Relaxed structures: Im-3m W(100) on P63/mmc Pr(0001)

6 cells of W(100) on 5 of Pr(0001), with [010] along [1-100]; the film is strained by +2.2% and −1.7% in the plane and +0.0% along its normal. The learned potential PET-MAD placed the film on the substrate, for up to three pairs of terminations. DFT then relaxed up to 6 Å on each side of the interface, with the rest of the substrate held and the rest of the film rigid, and the same atoms of each slab alone.

The interface (Pr20W48), relaxed in r2SCAN+rVV10:
68
Lattice="0 6.4556 0 -9.3179 -3.2278 0 0 0 35.84" pbc="T T F"
Pr -9.313 -1.082 7.007
Pr -5.586 -1.082 7.007
Pr -7.449 2.146 7.007
Pr -3.722 2.146 7.007
Pr -1.859 5.374 7.007
Pr -7.445 -0.009 9.793
Pr -3.718 -0.009 9.793
Pr -9.308 3.219 9.793
Pr -5.581 3.219 9.793
Pr -1.854 3.219 9.793
Pr -7.306 2.168 12.747
Pr -1.707 5.386 12.733
Pr -5.471 -1.07 12.812
Pr -3.577 2.141 12.835
Pr -9.182 -1.086 12.929
Pr -2.174 0.591 15.947
Pr -6.775 0.662 15.934
Pr -7.804 -2.624 16.034
Pr -4.489 3.859 16.032
Pr -1.159 3.88 16.026
W -9.164 -1.001 18.182
W -6.043 -1.007 18.235
W -9.16 2.222 18.214
W -2.973 2.233 18.24
W -6.042 2.242 18.259
W -2.956 5.429 18.261
W -7.621 -2.615 19.68
W -7.609 0.603 19.687
W -4.504 0.604 19.72
W -1.4 0.611 19.685
W -4.504 3.835 19.702
W -1.389 3.829 19.682
W -9.163 -1.008 21.303
W -6.058 -1.005 21.314
W -2.949 -1.006 21.318
W -9.163 2.22 21.305
W -6.06 2.217 21.316
W -2.952 2.217 21.314
W -7.614 -2.624 22.854
W -7.613 0.604 22.855
W -4.505 0.604 22.859
W -1.397 0.604 22.855
W -4.505 3.832 22.86
W -1.396 3.832 22.854
W -9.164 -1.011 24.454
W -6.058 -1.011 24.454
W -2.952 -1.011 24.454
W -9.164 2.217 24.454
W -6.058 2.217 24.454
W -2.952 2.217 24.454
W -7.611 -2.624 25.995
W -7.611 0.603 25.995
W -4.505 0.603 25.995
W -1.399 0.603 25.995
W -4.505 3.831 25.995
W -1.399 3.831 25.995
W -9.162 -1.01 27.644
W -6.056 -1.01 27.644
W -2.95 -1.01 27.644
W -9.162 2.218 27.644
W -6.056 2.218 27.644
W -2.95 2.218 27.644
W -7.604 -2.625 29.033
W -7.604 0.603 29.033
W -4.498 0.603 29.033
W -1.392 0.603 29.033
W -4.498 3.831 29.033
W -1.392 3.831 29.033

The strained slab of Im-3m W(100) alone (W48), relaxed in r2SCAN+rVV10:
48
Lattice="0 6.4556 0 -9.3179 -3.2278 0 0 0 24" pbc="T T F"
W -6.244 -1.228 6.606
W -9.054 -0.785 6.606
W -2.842 -0.784 6.605
W -3.136 1.999 6.606
W -5.946 2.442 6.606
W -0.033 5.228 6.606
W -7.679 -2.644 8.078
W -7.619 0.631 8.078
W -4.573 0.584 8.078
W -1.407 0.631 8.078
W -1.467 3.812 8.078
W -4.513 3.859 8.078
W -9.197 -0.992 9.67
W -6.101 -1.021 9.67
W -2.985 -0.992 9.67
W -9.207 2.207 9.67
W -6.091 2.236 9.67
W -2.995 2.207 9.67
W -7.648 -2.619 11.233
W -7.65 0.606 11.233
W -4.542 0.609 11.233
W -1.438 0.606 11.234
W -4.544 3.834 11.233
W -1.436 3.837 11.233
W -9.202 -1.006 12.825
W -6.096 -1.006 12.825
W -2.99 -1.006 12.825
W -9.202 2.222 12.825
W -6.096 2.222 12.825
W -2.99 2.222 12.825
W -7.649 -2.62 14.366
W -7.649 0.608 14.366
W -4.543 0.608 14.366
W -1.437 0.608 14.366
W -4.543 3.836 14.366
W -1.437 3.836 14.366
W -9.2 -1.006 16.015
W -6.094 -1.006 16.015
W -2.987 -1.006 16.015
W -9.2 2.222 16.015
W -6.094 2.222 16.015
W -2.987 2.222 16.015
W -7.642 -2.621 17.404
W -7.642 0.607 17.404
W -4.536 0.607 17.404
W -1.43 0.607 17.404
W -4.536 3.835 17.404
W -1.43 3.835 17.404
